Relaxed structures from a DFT study of F on S's site in free-standing monolayer WSSe (Janus 2H)

They can include metastable forms and reference structures, such as a clean host or a free molecule. Learned potentials proposed many of the starting structures, and made any amorphous part.

A slab (FS35Se36W36, charge -2, net moment 1 μB), relaxed in r2SCAN+rVV10:
108
Lattice="19.4011 0 0 -9.7005 16.8018 0 0 0 19" pbc="T T F"
Se 0.006 1.872 7.615
Se 12.927 1.869 7.74
Se 16.155 1.881 7.67
Se -1.618 4.69 7.701
Se 14.545 4.674 7.743
Se 6.466 13.062 7.74
Se 9.703 13.06 7.744
Se -8.065 15.855 7.701
Se 4.851 15.869 7.727
Se 8.093 15.853 7.673
Se 6.448 1.867 7.779
Se 9.692 1.868 7.771
Se 4.844 4.664 7.795
Se 8.076 4.666 7.786
Se 11.312 4.668 7.768
Se 0.011 7.448 7.769
Se -3.232 7.472 7.759
Se 3.224 7.452 7.779
Se 6.462 7.462 7.786
Se 9.697 7.466 7.778
Se 12.933 7.47 7.768
Se -4.849 10.268 7.771
Se -1.614 10.264 7.768
Se 1.616 10.26 7.773
Se 4.848 10.26 7.771
Se 8.082 10.263 7.769
Se 11.319 10.266 7.769
Se -6.462 13.067 7.759
Se -3.235 13.071 7.768
Se -0.003 13.066 7.765
Se 3.23 13.063 7.756
Se -4.86 15.886 7.768
Se -1.623 15.871 7.773
Se 1.611 15.867 7.755
Se 3.155 1.919 7.853
Se 1.624 4.571 7.855
W 0.025 0.041 9.314
W -1.577 2.797 9.312
W 12.942 0.002 9.436
W 16.2 0.021 9.382
W 14.56 2.796 9.417
W -3.229 5.59 9.434
W -8.09 14.011 9.435
W 4.856 14.007 9.436
W 8.086 14.012 9.418
W 6.461 -0.001 9.474
W 4.873 2.815 9.498
W 8.08 2.79 9.476
W 11.325 2.794 9.457
W -0.026 5.581 9.462
W 3.258 5.614 9.498
W 6.463 5.599 9.488
W 9.703 5.598 9.474
W 12.938 5.598 9.456
W -4.845 8.398 9.464
W -1.612 8.394 9.46
W 1.614 8.396 9.474
W 4.839 8.403 9.476
W 8.083 8.404 9.474
W 11.319 8.402 9.469
W -6.467 11.207 9.464
W -3.232 11.202 9.465
W 0 11.202 9.465
W 3.233 11.205 9.463
W 6.466 11.212 9.458
W 9.7 11.206 9.457
W -4.853 14.009 9.46
W -1.616 14.001 9.465
W 1.619 14.003 9.455
W -6.496 16.787 9.461
W 0.004 16.799 9.462
W 1.374 2.657 9.59
S 16.261 1.875 10.905
S 4.891 15.892 10.939
S 8.14 15.949 10.903
S 3.217 1.855 10.995
S 6.474 1.854 11.02
S 9.712 1.861 10.994
S 12.965 1.861 10.97
S -1.605 4.585 10.953
S 14.565 4.648 10.964
S 1.6 4.657 10.995
S 4.854 4.669 11.028
S 8.09 4.661 11.006
S 11.329 4.659 10.991
S -3.224 7.446 10.984
S -0.009 7.449 10.994
S 3.226 7.48 11.02
S 6.465 7.476 11.006
S 9.703 7.469 11.001
S 12.941 7.462 10.992
S -4.849 10.268 10.993
S -1.615 10.262 10.992
S 1.616 10.272 10.996
S 4.851 10.281 10.995
S 8.082 10.282 10.992
S 11.316 10.276 10.993
S -6.48 13.086 10.984
S -3.237 13.071 10.992
S 0.005 13.071 10.991
S 3.244 13.082 10.981
S 6.478 13.099 10.971
S 9.691 13.09 10.965
S -8.146 15.919 10.956
S -4.87 15.87 10.994
S -1.613 15.865 10.995
S 1.634 15.871 10.981
F 0.533 2.177 11.385

A slab (FS35Se36W36, charge -2, net moment 1 μB), relaxed in r2SCAN+rVV10:
108
Lattice="19.4011 0 0 -9.7005 16.8018 0 0 0 19" pbc="T T F"
Se 0.001 1.837 7.702
Se -8.052 15.838 7.811
Se 8.052 15.837 7.809
Se 0.001 7.449 7.932
Se -3.226 7.458 7.933
Se 3.228 7.458 7.933
Se -4.844 10.259 7.933
Se -1.614 10.265 7.936
Se 1.615 10.265 7.936
Se 4.846 10.259 7.933
Se 8.08 10.254 7.924
Se 11.323 10.254 7.924
Se 9.701 13.047 7.879
Se -6.453 13.056 7.899
Se -3.228 13.073 7.927
Se 0 13.074 7.935
Se 3.229 13.073 7.927
Se 6.454 13.055 7.898
Se -4.85 15.889 7.916
Se -1.618 15.88 7.948
Se 1.619 15.88 7.948
Se 4.85 15.889 7.914
Se 3.169 1.932 7.971
Se 6.452 1.874 7.953
Se 9.701 1.871 7.964
Se 12.951 1.874 7.952
Se 16.233 1.931 7.97
Se -1.622 4.621 7.971
Se 1.623 4.622 7.97
Se 4.855 4.661 7.96
Se 8.085 4.66 7.966
Se 11.318 4.66 7.966
Se 14.548 4.661 7.96
Se 6.467 7.455 7.951
Se 9.701 7.455 7.951
Se 12.936 7.455 7.951
W -0.001 0.007 9.402
W 6.453 0.005 9.64
W 9.701 0 9.65
W 12.949 0.005 9.639
W -1.372 2.717 9.634
W 1.374 2.719 9.634
W 0.001 5.6 9.639
W 3.259 5.614 9.645
W 16.144 5.614 9.645
W -4.838 8.4 9.637
W -1.613 8.396 9.633
W 1.614 8.396 9.633
W 4.839 8.4 9.637
W 8.085 8.403 9.638
W 11.318 8.403 9.638
W -6.466 11.207 9.616
W -3.234 11.207 9.626
W 0.001 11.206 9.63
W 3.235 11.206 9.626
W 6.468 11.207 9.616
W 9.701 11.202 9.606
W -4.859 14.011 9.608
W -1.617 14.004 9.633
W 1.618 14.004 9.633
W 4.86 14.011 9.607
W 8.089 14.004 9.562
W 11.313 14.004 9.562
W -6.51 16.797 9.58
W 6.511 16.795 9.578
W 4.856 2.811 9.662
W 8.074 2.788 9.661
W 11.328 2.788 9.66
W 14.547 2.811 9.661
W 6.466 5.596 9.658
W 9.701 5.597 9.658
W 12.937 5.596 9.658
S 3.117 1.863 11.121
S 16.285 1.862 11.12
S -1.614 4.644 11.146
S 1.616 4.646 11.147
S 8.086 10.285 11.149
S 11.316 10.285 11.149
S -6.488 13.093 11.128
S 6.489 13.093 11.127
S 9.701 13.088 11.105
S -8.166 15.925 11.059
S -4.899 15.879 11.135
S 4.9 15.878 11.134
S 8.166 15.924 11.059
S 6.449 1.853 11.192
S 9.701 1.859 11.187
S 12.953 1.852 11.192
S 4.847 4.669 11.188
S 8.083 4.662 11.187
S 11.319 4.661 11.187
S 14.556 4.668 11.188
S -3.224 7.475 11.176
S 0.001 7.462 11.168
S 3.226 7.475 11.176
S 6.464 7.478 11.171
S 9.701 7.476 11.174
S 12.939 7.478 11.171
S -4.853 10.279 11.155
S -1.617 10.272 11.156
S 1.618 10.272 11.156
S 4.854 10.279 11.154
S -3.248 13.078 11.151
S 0.001 13.07 11.162
S 3.249 13.078 11.15
S -1.629 15.865 11.169
S 1.63 15.865 11.168
F 0.002 2.396 11.298

A slab (FS35Se36W36, charge -2, net moment 3 μB), relaxed in r2SCAN+rVV10:
108
Lattice="19.4011 0 0 -9.7005 16.8018 0 0 0 19" pbc="T T F"
Se -8.041 15.833 7.827
Se 8.048 15.836 7.834
Se 3.235 1.882 7.899
Se 6.463 1.873 7.949
Se 9.702 1.866 7.945
Se 16.174 1.884 7.905
Se -1.628 4.673 7.919
Se 1.62 4.662 7.925
Se 4.851 4.663 7.942
Se 8.082 4.661 7.948
Se 11.316 4.662 7.947
Se 14.547 4.665 7.943
Se -3.236 7.467 7.931
Se 0.001 7.466 7.92
Se 3.233 7.463 7.932
Se 6.466 7.457 7.934
Se 9.699 7.457 7.94
Se 12.934 7.459 7.933
Se -4.844 10.262 7.925
Se -1.615 10.269 7.927
Se 1.617 10.27 7.927
Se 4.845 10.26 7.928
Se 8.081 10.256 7.923
Se 11.32 10.256 7.923
Se -6.452 13.053 7.907
Se -3.225 13.068 7.92
Se 0.002 13.072 7.933
Se 3.23 13.069 7.922
Se 6.454 13.053 7.909
Se 9.701 13.052 7.895
Se -4.845 15.876 7.926
Se -1.612 15.873 7.937
Se 1.618 15.873 7.94
Se 4.851 15.879 7.929
Se -0.003 1.869 7.956
Se 12.94 1.874 7.951
W 9.712 16.688 9.484
W 3.205 0.013 9.594
W 9.702 0.001 9.639
W 16.201 0.016 9.599
W 1.663 2.793 9.61
W 4.82 2.786 9.638
W 8.091 2.796 9.645
W 11.311 2.8 9.645
W 14.583 2.787 9.639
W 17.741 2.827 9.615
W -3.23 5.602 9.629
W -0.01 5.604 9.618
W 3.23 5.597 9.628
W 6.464 5.6 9.638
W 9.701 5.594 9.642
W 12.931 5.602 9.637
W -1.606 8.402 9.621
W 1.607 8.404 9.621
W 4.856 8.396 9.628
W 8.076 8.398 9.628
W 11.323 8.396 9.627
W 14.543 8.401 9.626
W -6.463 11.196 9.614
W -3.232 11.207 9.62
W 0.003 11.2 9.624
W 3.232 11.207 9.621
W 6.467 11.196 9.616
W 9.7 11.201 9.608
W -8.08 14.005 9.577
W -4.843 13.997 9.61
W -1.623 14.002 9.626
W 1.626 14 9.627
W 4.848 14.001 9.613
W 8.083 14.002 9.58
W -3.233 16.798 9.63
W 3.239 16.799 9.633
F -0.022 2.264 10.903
S 1.61 4.655 11.137
S -3.231 7.476 11.149
S 0 7.466 11.148
S 3.228 7.47 11.149
S -4.849 10.273 11.147
S -1.617 10.27 11.148
S 1.618 10.269 11.15
S 4.851 10.271 11.147
S 8.086 10.274 11.144
S 11.316 10.274 11.142
S -6.477 13.077 11.127
S -3.239 13.069 11.15
S 6.479 13.077 11.13
S 9.703 13.08 11.111
S -8.117 15.888 11.103
S -4.877 15.871 11.129
S 4.882 15.873 11.133
S 8.129 15.893 11.101
S 3.2 1.839 11.169
S 16.207 1.849 11.166
S 6.455 1.861 11.16
S 9.702 1.86 11.173
S 12.947 1.865 11.161
S -1.619 4.674 11.15
S 4.84 4.661 11.158
S 8.079 4.666 11.168
S 11.32 4.667 11.169
S 14.558 4.664 11.156
S 6.464 7.467 11.162
S 9.7 7.472 11.157
S 12.936 7.47 11.161
S 0.001 13.068 11.15
S 3.242 13.07 11.151
S -1.621 15.864 11.16
S 1.624 15.864 11.16

A slab (FS35Se36W36, charge +1), relaxed in HSE06:
108
Lattice="19.3317 0 0 -9.6658 16.7417 0 0 0 19" pbc="T T F"
Se 0 1.866 7.86
Se 3.227 1.883 7.878
Se 6.446 1.869 7.909
Se 9.666 1.867 7.914
Se 12.886 1.869 7.908
Se 16.105 1.883 7.877
Se -1.629 4.65 7.88
Se 1.629 4.649 7.88
Se 4.839 4.658 7.912
Se 8.057 4.656 7.918
Se 11.275 4.656 7.918
Se 14.493 4.658 7.911
Se -3.226 7.442 7.91
Se 0 7.438 7.904
Se 3.227 7.442 7.91
Se 6.447 7.443 7.917
Se 9.666 7.443 7.919
Se 12.886 7.443 7.916
Se -4.835 10.232 7.912
Se -1.612 10.231 7.908
Se 1.612 10.231 7.908
Se 4.835 10.231 7.912
Se 8.056 10.23 7.912
Se 11.276 10.23 7.912
Se -6.446 13.021 7.903
Se -3.223 13.024 7.905
Se 0 13.024 7.907
Se 3.224 13.024 7.905
Se 6.447 13.02 7.902
Se 9.666 13.018 7.902
Se -8.068 15.803 7.873
Se -4.837 15.818 7.898
Se -1.612 15.817 7.907
Se 1.612 15.817 7.906
Se 4.837 15.818 7.898
Se 8.068 15.803 7.872
W 0 0.002 9.54
W -1.612 2.794 9.545
W 1.612 2.794 9.545
W 3.194 0.019 9.574
W 6.437 0.008 9.597
W 9.666 0.004 9.603
W 12.895 0.008 9.597
W 16.138 0.019 9.574
W 4.824 2.793 9.6
W 8.052 2.795 9.609
W 11.28 2.795 9.609
W 14.508 2.793 9.6
W -3.217 5.576 9.601
W 0 5.551 9.581
W 3.217 5.576 9.602
W 6.444 5.584 9.612
W 9.666 5.584 9.614
W 12.888 5.584 9.612
W -4.833 8.371 9.608
W -1.611 8.365 9.601
W 1.612 8.365 9.601
W 4.833 8.371 9.608
W 8.055 8.374 9.612
W 11.277 8.374 9.612
W -6.447 11.166 9.603
W -3.223 11.164 9.602
W 0 11.161 9.601
W 3.223 11.164 9.602
W 6.447 11.166 9.603
W 9.666 11.165 9.605
W -8.059 13.963 9.593
W -4.841 13.959 9.595
W -1.614 13.956 9.6
W 1.614 13.956 9.599
W 4.841 13.959 9.594
W 8.06 13.963 9.592
F 0 1.862 10.76
S 3.181 1.868 11.105
S 6.434 1.862 11.129
S 9.666 1.862 11.133
S 12.899 1.862 11.128
S 16.151 1.868 11.104
S -1.597 4.613 11.108
S 1.597 4.613 11.108
S 4.827 4.649 11.132
S 14.505 4.649 11.131
S 8.053 4.652 11.14
S 11.279 4.652 11.14
S -3.218 7.436 11.13
S 0 7.415 11.116
S 3.218 7.436 11.13
S 6.443 7.444 11.139
S 9.666 7.445 11.14
S 12.89 7.444 11.138
S -4.833 10.236 11.13
S -1.61 10.229 11.127
S 1.611 10.229 11.127
S 4.834 10.236 11.131
S 8.056 10.239 11.134
S 11.277 10.239 11.134
S -6.45 13.034 11.123
S -3.228 13.03 11.124
S 0 13.025 11.124
S 3.229 13.03 11.123
S 6.451 13.034 11.123
S 9.666 13.033 11.123
S -8.082 15.846 11.1
S -4.859 15.828 11.11
S -1.618 15.817 11.125
S 1.618 15.817 11.125
S 4.859 15.828 11.11
S 8.082 15.846 11.1

A slab (FS35Se36W36, net moment 1 μB), relaxed in HSE06:
108
Lattice="19.3317 0 0 -9.6658 16.7417 0 0 0 19" pbc="T T F"
Se -8.009 15.771 7.824
Se 8.009 15.771 7.824
Se 0 1.853 7.931
Se 3.202 1.893 7.933
Se 16.13 1.893 7.932
Se -1.621 4.648 7.924
Se 1.622 4.648 7.924
Se 4.835 4.649 7.949
Se 14.497 4.649 7.949
Se -3.223 7.443 7.933
Se 0 7.447 7.927
Se 3.224 7.443 7.933
Se 6.443 7.432 7.942
Se 9.666 7.43 7.945
Se 12.889 7.432 7.942
Se -4.826 10.225 7.929
Se -1.609 10.237 7.933
Se 1.609 10.236 7.933
Se 4.827 10.225 7.929
Se 8.05 10.215 7.921
Se 11.282 10.215 7.921
Se -6.425 13.002 7.902
Se -3.215 13.026 7.93
Se 0 13.03 7.941
Se 3.215 13.026 7.93
Se 6.425 13.002 7.902
Se 9.666 12.998 7.887
Se -4.828 15.825 7.928
Se -1.61 15.822 7.948
Se 1.61 15.822 7.948
Se 4.829 15.825 7.928
Se 6.437 1.869 7.954
Se 9.666 1.866 7.961
Se 12.895 1.87 7.954
Se 8.055 4.647 7.957
Se 11.277 4.647 7.957
W 9.666 16.632 9.459
W 3.19 0.008 9.595
W 6.437 0.005 9.637
W 9.666 0.002 9.647
W 12.896 0.005 9.637
W 16.142 0.008 9.595
W -1.585 2.818 9.619
W 1.586 2.819 9.619
W 4.813 2.791 9.644
W 14.519 2.791 9.644
W -3.218 5.588 9.631
W 0 5.579 9.614
W 3.218 5.588 9.631
W 6.441 5.58 9.645
W 9.666 5.579 9.648
W 12.891 5.58 9.645
W -4.831 8.371 9.63
W -1.611 8.374 9.624
W 1.611 8.374 9.624
W 4.832 8.372 9.63
W 8.054 8.369 9.631
W 11.279 8.369 9.631
W -6.443 11.159 9.612
W -3.222 11.165 9.624
W 0 11.165 9.629
W 3.222 11.165 9.624
W 6.444 11.159 9.612
W 9.666 11.155 9.601
W -8.047 13.946 9.567
W 8.047 13.946 9.567
W -4.839 13.951 9.61
W -1.613 13.956 9.634
W 1.614 13.956 9.634
W 4.84 13.951 9.61
W 8.049 2.792 9.652
W 11.283 2.792 9.652
F 0 2.249 10.936
S 3.165 1.85 11.142
S 16.167 1.85 11.142
S -1.603 4.661 11.15
S 1.604 4.661 11.15
S 0 7.439 11.146
S -4.836 10.238 11.149
S 4.836 10.238 11.149
S 8.058 10.24 11.141
S 11.274 10.24 11.141
S -6.459 13.029 11.126
S -3.234 13.027 11.149
S 3.235 13.027 11.149
S 6.459 13.029 11.126
S 9.666 13.031 11.099
S -8.103 15.824 11.084
S -4.867 15.816 11.133
S 4.868 15.816 11.133
S 8.103 15.824 11.084
S 6.426 1.859 11.17
S 9.666 1.86 11.176
S 12.906 1.859 11.17
S 4.821 4.654 11.166
S 8.051 4.654 11.176
S 11.281 4.654 11.176
S 14.511 4.653 11.166
S -3.218 7.449 11.155
S 3.219 7.449 11.156
S 6.442 7.448 11.162
S 9.666 7.449 11.163
S 12.891 7.447 11.162
S -1.612 10.234 11.152
S 1.613 10.234 11.152
S 0 13.024 11.158
S -1.62 15.812 11.166
S 1.621 15.812 11.165

A slab (FS35Se36W36, net moment 1 μB), relaxed in HSE06:
108
Lattice="19.3317 0 0 -9.6658 16.7417 0 0 0 19" pbc="T T F"
Se 16.05 1.842 7.831
Se -1.625 4.711 7.831
Se -0.012 1.867 7.941
Se 3.218 1.874 7.925
Se 6.44 1.863 7.928
Se 9.654 1.86 7.922
Se 12.86 1.856 7.901
Se 1.624 4.618 7.937
Se 4.826 4.654 7.946
Se 8.042 4.656 7.935
Se 11.258 4.656 7.916
Se 14.478 4.663 7.89
Se 0.009 7.438 7.928
Se 6.436 7.444 7.949
Se 9.653 7.448 7.936
Se -3.232 7.466 7.901
Se 12.874 7.454 7.915
Se -4.839 10.241 7.922
Se -1.607 10.235 7.924
Se 1.617 10.227 7.941
Se 8.048 10.236 7.949
Se 11.266 10.239 7.935
Se -6.448 13.023 7.928
Se -3.221 13.022 7.924
Se 0.004 13.019 7.931
Se 3.228 13.018 7.941
Se 9.659 13.025 7.946
Se -8.068 15.808 7.925
Se -4.834 15.812 7.922
Se -1.612 15.81 7.924
Se 1.61 15.806 7.924
Se 4.84 15.805 7.928
Se 8.089 15.817 7.937
Se 3.221 7.431 7.951
Se 4.834 10.23 7.953
Se 6.452 13.027 7.951
W 17.622 2.847 9.469
W 0.033 0.009 9.624
W 3.217 0.003 9.614
W 6.443 0 9.618
W 9.665 0 9.616
W 12.886 0.008 9.608
W 16.129 0.026 9.6
W 1.62 2.757 9.624
W 4.834 2.786 9.629
W 8.051 2.791 9.622
W 11.27 2.793 9.608
W 14.485 2.789 9.572
W -3.227 5.593 9.572
W -0.013 5.552 9.6
W 3.209 5.565 9.644
W 6.439 5.58 9.639
W 9.66 5.583 9.623
W 12.878 5.586 9.599
W -1.618 8.368 9.608
W 1.608 8.365 9.634
W 4.828 8.367 9.645
W 8.05 8.374 9.639
W 11.272 8.375 9.623
W 14.493 8.375 9.608
W -6.446 11.164 9.622
W -3.222 11.162 9.616
W -0.001 11.159 9.626
W 3.22 11.162 9.64
W 6.445 11.167 9.645
W 9.663 11.166 9.638
W -8.05 13.953 9.629
W -4.834 13.952 9.618
W -1.611 13.952 9.619
W 1.612 13.953 9.626
W 4.836 13.957 9.634
W 8.062 13.97 9.644
F 0.335 1.666 10.942
S 6.447 1.855 11.15
S 9.668 1.861 11.142
S 12.894 1.871 11.126
S 16.139 1.897 11.091
S -1.628 4.607 11.091
S 1.573 4.61 11.147
S 14.5 4.65 11.101
S 11.28 4.651 11.136
S -3.228 7.43 11.126
S -0.016 7.415 11.133
S 12.889 7.438 11.136
S -4.832 10.229 11.142
S -1.616 10.223 11.143
S -6.438 13.021 11.15
S -3.223 13.021 11.144
S -0.003 13.023 11.149
S -4.835 15.813 11.142
S -1.611 15.812 11.144
S 1.615 15.82 11.143
S 4.847 15.838 11.133
S 8.071 15.865 11.147
S 3.227 1.851 11.151
S 4.829 4.641 11.164
S 8.056 4.647 11.155
S 3.21 7.43 11.166
S 6.442 7.438 11.168
S 9.668 7.44 11.155
S 1.603 10.228 11.159
S 4.829 10.233 11.169
S 8.056 10.234 11.168
S 11.28 10.232 11.154
S 3.221 13.03 11.159
S 6.447 13.037 11.166
S 9.672 13.03 11.163
S -8.044 15.812 11.151

A slab (FS35Se36W36, charge +1), relaxed in rev-vdW-DF2:
108
Lattice="19.4273 0 0 -9.7137 16.8245 0 0 0 19" pbc="T T F"
Se 0.001 1.87 7.843
Se 3.243 1.887 7.862
Se 6.476 1.874 7.891
Se 9.713 1.873 7.894
Se 12.951 1.874 7.889
Se 16.186 1.887 7.86
Se -1.637 4.67 7.861
Se 1.635 4.67 7.862
Se 4.861 4.676 7.892
Se 8.096 4.676 7.897
Se 11.331 4.676 7.897
Se 14.565 4.676 7.891
Se -3.243 7.476 7.891
Se 0 7.473 7.884
Se 3.243 7.476 7.891
Se 6.478 7.477 7.897
Se 9.714 7.477 7.899
Se 12.949 7.478 7.897
Se -4.86 10.28 7.896
Se -1.621 10.279 7.891
Se 1.62 10.279 7.891
Se 4.86 10.28 7.894
Se 8.096 10.279 7.896
Se 11.331 10.279 7.897
Se -6.48 13.082 7.891
Se -3.241 13.085 7.891
Se 0 13.086 7.891
Se 3.241 13.086 7.889
Se 6.48 13.083 7.889
Se 9.714 13.079 7.891
Se -8.106 15.877 7.861
Se -4.862 15.892 7.884
Se -1.621 15.892 7.89
Se 1.62 15.892 7.889
Se 4.862 15.892 7.882
Se 8.109 15.877 7.86
W 0.001 0.001 9.548
W -1.618 2.804 9.548
W 1.619 2.805 9.549
W 3.21 0.016 9.581
W 6.468 0.005 9.603
W 9.714 0.002 9.606
W 12.96 0.005 9.601
W 16.218 0.016 9.579
W 4.848 2.805 9.604
W 8.092 2.806 9.611
W 11.335 2.806 9.61
W 14.58 2.803 9.603
W -3.234 5.6 9.604
W -0.001 5.576 9.582
W 3.233 5.601 9.605
W 6.476 5.608 9.613
W 9.714 5.608 9.615
W 12.951 5.608 9.613
W -1.62 8.403 9.604
W 1.619 8.403 9.603
W 4.857 8.409 9.611
W 8.095 8.412 9.615
W 11.332 8.412 9.615
W 14.569 8.409 9.612
W -3.24 11.215 9.608
W 0 11.213 9.605
W 3.24 11.216 9.606
W 6.479 11.218 9.61
W 9.713 11.216 9.613
W 12.948 11.217 9.611
W -8.099 14.028 9.604
W -4.866 14.024 9.603
W -1.622 14.022 9.605
W 1.622 14.022 9.604
W 4.866 14.025 9.601
W 8.1 14.028 9.603
F 0.002 1.87 10.788
S 3.196 1.878 11.125
S 6.466 1.87 11.148
S 12.962 1.87 11.146
S 16.233 1.876 11.124
S -1.605 4.632 11.124
S 1.604 4.634 11.125
S 4.852 4.67 11.149
S 14.575 4.67 11.149
S 0 7.449 11.134
S -3.234 7.468 11.148
S 3.234 7.469 11.148
S -1.618 10.275 11.146
S 1.619 10.275 11.145
S -6.482 13.094 11.147
S -3.244 13.09 11.146
S 0 13.086 11.144
S 3.244 13.091 11.144
S 6.482 13.094 11.146
S 9.713 13.092 11.148
S -8.122 15.924 11.124
S -4.883 15.904 11.133
S -1.625 15.893 11.145
S 1.626 15.893 11.144
S 4.883 15.904 11.131
S 8.123 15.923 11.123
S 9.714 1.869 11.15
S 8.093 4.672 11.156
S 11.334 4.672 11.155
S 6.474 7.477 11.156
S 9.713 7.477 11.157
S 12.952 7.476 11.156
S -4.857 10.281 11.152
S 4.857 10.283 11.15
S 8.094 10.283 11.155
S 11.332 10.283 11.156

A slab (FS35Se36W36, net moment 1 μB), relaxed in rev-vdW-DF2:
108
Lattice="19.4273 0 0 -9.7137 16.8245 0 0 0 19" pbc="T T F"
Se -8.065 15.854 7.819
Se 8.064 15.853 7.818
Se 0.001 1.862 7.91
Se 3.215 1.899 7.913
Se 6.465 1.878 7.928
Se 9.714 1.874 7.93
Se 12.963 1.878 7.928
Se 16.213 1.899 7.913
Se -1.627 4.667 7.904
Se 1.627 4.667 7.904
Se 4.856 4.669 7.924
Se 8.093 4.669 7.927
Se 11.334 4.669 7.927
Se 14.572 4.669 7.924
Se -3.239 7.476 7.907
Se 0 7.479 7.901
Se 3.239 7.476 7.906
Se 6.475 7.468 7.914
Se 9.714 7.467 7.915
Se 12.953 7.468 7.914
Se -4.853 10.276 7.902
Se -1.618 10.284 7.903
Se 1.618 10.284 7.903
Se 4.853 10.276 7.902
Se 8.092 10.268 7.897
Se 11.336 10.268 7.897
Se -6.464 13.069 7.883
Se -3.234 13.09 7.902
Se 0 13.093 7.908
Se 3.234 13.09 7.901
Se 6.463 13.069 7.882
Se 9.714 13.066 7.873
Se -4.858 15.901 7.905
Se -1.62 15.9 7.918
Se 1.62 15.9 7.917
Se 4.858 15.901 7.904
W 9.712 16.738 9.481
W 3.201 0.004 9.597
W 6.467 0.003 9.632
W 9.714 0.001 9.637
W 12.96 0.003 9.631
W 16.226 0.003 9.596
W -1.59 2.824 9.622
W 1.591 2.825 9.622
W 4.835 2.804 9.643
W 8.089 2.804 9.644
W 11.339 2.804 9.643
W 14.592 2.804 9.643
W -3.234 5.614 9.629
W 0 5.605 9.615
W 3.235 5.614 9.629
W 6.472 5.607 9.638
W 9.714 5.606 9.639
W 12.955 5.607 9.638
W -4.855 8.412 9.623
W -1.619 8.414 9.619
W 1.619 8.414 9.618
W 4.855 8.412 9.623
W 8.094 8.409 9.624
W 11.334 8.409 9.624
W -6.476 11.214 9.611
W -3.238 11.219 9.617
W 0 11.219 9.619
W 3.238 11.219 9.616
W 6.476 11.213 9.61
W 9.714 11.209 9.603
W -8.09 14.015 9.578
W -4.864 14.02 9.609
W -1.622 14.024 9.624
W 1.622 14.024 9.624
W 4.864 14.019 9.608
W 8.089 14.015 9.577
F 0.001 2.246 10.977
S -6.488 13.091 11.144
S 6.488 13.091 11.143
S 9.713 13.091 11.123
S -8.144 15.909 11.11
S -4.89 15.893 11.147
S 4.889 15.893 11.146
S 8.143 15.909 11.111
S 3.18 1.858 11.161
S 6.459 1.867 11.179
S 9.714 1.868 11.182
S 12.969 1.867 11.179
S 16.247 1.857 11.16
S -1.612 4.679 11.164
S 1.612 4.68 11.164
S 4.846 4.677 11.179
S 8.091 4.675 11.182
S 11.336 4.675 11.182
S 14.582 4.676 11.179
S -3.234 7.485 11.166
S 0 7.476 11.158
S 3.235 7.486 11.166
S 6.473 7.483 11.17
S 9.714 7.482 11.17
S 12.954 7.483 11.17
S -4.858 10.287 11.158
S -1.62 10.285 11.159
S 1.62 10.285 11.159
S 4.858 10.287 11.158
S 8.096 10.287 11.154
S 11.331 10.287 11.154
S -3.248 13.09 11.158
S 0 13.087 11.162
S 3.248 13.089 11.157
S -1.627 15.888 11.172
S 1.627 15.888 11.171

A slab (FS35Se36W36, charge -1), relaxed in rev-vdW-DF2:
108
Lattice="19.4273 0 0 -9.7137 16.8245 0 0 0 19" pbc="T T F"
Se 0.001 1.878 7.754
Se -8.076 15.865 7.799
Se 8.076 15.865 7.799
Se 3.194 1.907 7.919
Se 6.454 1.88 7.934
Se 9.714 1.876 7.936
Se 12.973 1.88 7.934
Se 16.233 1.907 7.919
Se -1.62 4.627 7.939
Se 1.62 4.627 7.939
Se 4.854 4.666 7.928
Se 8.092 4.667 7.936
Se 11.335 4.667 7.936
Se 14.573 4.666 7.928
Se -3.234 7.471 7.905
Se 0 7.467 7.899
Se 3.234 7.471 7.906
Se 6.473 7.465 7.921
Se 9.714 7.464 7.921
Se 12.954 7.465 7.921
Se -4.853 10.274 7.901
Se -1.617 10.28 7.904
Se 1.617 10.28 7.904
Se 4.853 10.274 7.901
Se 8.091 10.266 7.896
Se 11.336 10.266 7.896
Se -6.466 13.073 7.873
Se -3.233 13.089 7.898
Se 0 13.093 7.905
Se 3.234 13.089 7.898
Se 6.466 13.073 7.873
Se 9.714 13.064 7.86
Se -4.855 15.902 7.887
Se -1.62 15.902 7.918
Se 1.62 15.902 7.918
Se 4.855 15.902 7.887
W 0 0.023 9.423
W 6.46 0 9.628
W 9.714 0 9.639
W 12.967 0 9.628
W -1.476 2.727 9.628
W 1.476 2.728 9.628
W 4.831 2.812 9.649
W 8.085 2.799 9.65
W 11.342 2.799 9.65
W 14.597 2.812 9.649
W 0 5.61 9.622
W 3.248 5.617 9.632
W 6.469 5.603 9.645
W 9.714 5.604 9.646
W 12.959 5.603 9.645
W 16.18 5.617 9.631
W -4.849 8.413 9.624
W -1.615 8.41 9.618
W 1.615 8.41 9.619
W 4.849 8.413 9.624
W 8.093 8.411 9.627
W 11.334 8.411 9.627
W -6.476 11.22 9.605
W -3.239 11.219 9.613
W 0 11.22 9.616
W 3.239 11.219 9.614
W 6.476 11.22 9.605
W 9.714 11.214 9.596
W -4.866 14.025 9.598
W -1.621 14.023 9.62
W 1.622 14.023 9.62
W 4.866 14.025 9.598
W 8.099 14.023 9.558
W 11.329 14.023 9.558
W -6.513 16.816 9.574
W 6.513 16.816 9.574
S 3.144 1.839 11.146
S 16.283 1.839 11.146
S -1.609 4.65 11.139
S 1.609 4.65 11.14
S -6.496 13.106 11.132
S 6.497 13.106 11.132
S 9.714 13.102 11.11
S -8.173 15.945 11.072
S -4.9 15.892 11.138
S 4.9 15.892 11.139
S 8.172 15.945 11.072
S 6.449 1.86 11.181
S 9.714 1.864 11.187
S 12.979 1.86 11.181
F 0.001 2.406 11.246
S 4.843 4.674 11.189
S 8.09 4.671 11.188
S 11.338 4.672 11.188
S 14.585 4.675 11.189
S -3.23 7.486 11.171
S 0 7.476 11.164
S 3.23 7.486 11.171
S 6.47 7.485 11.172
S 9.714 7.485 11.174
S 12.957 7.485 11.172
S -4.86 10.292 11.155
S -1.62 10.285 11.155
S 1.62 10.285 11.155
S 4.86 10.292 11.156
S 8.097 10.294 11.151
S 11.331 10.294 11.15
S -3.252 13.092 11.15
S 0 13.087 11.16
S 3.252 13.092 11.15
S -1.63 15.886 11.168
S 1.63 15.886 11.169
